Relaxed surfaces of Pd3Te (I4/mmm)

Miller indices refer to the conventional cell with roughly a = 4.0 Å, c = 19.7 Å. A slab's termination, or an adsorbate's site, needn't be the most stable one. Unless it was free, the lattice is the bulk crystal's, which may come from another functional.

A (001) slab (12 Pd and 4 Te atoms), relaxed in r2SCAN:
16
Lattice="3.994 0 0 0 3.994 0 0 0 31.3985" pbc="T T F"
Te 0 0 7.156
Pd 1.997 0 8.823
Pd 0 1.997 8.823
Pd 0 0 10.765
Pd 1.997 1.997 10.77
Pd 1.997 0 12.719
Pd 0 1.997 12.719
Te 0 0 14.401
Te 1.997 1.997 16.997
Pd 1.997 0 18.68
Pd 0 1.997 18.68
Pd 0 0 20.628
Pd 1.997 1.997 20.634
Pd 1.997 0 22.576
Pd 0 1.997 22.576
Te 1.997 1.997 24.243
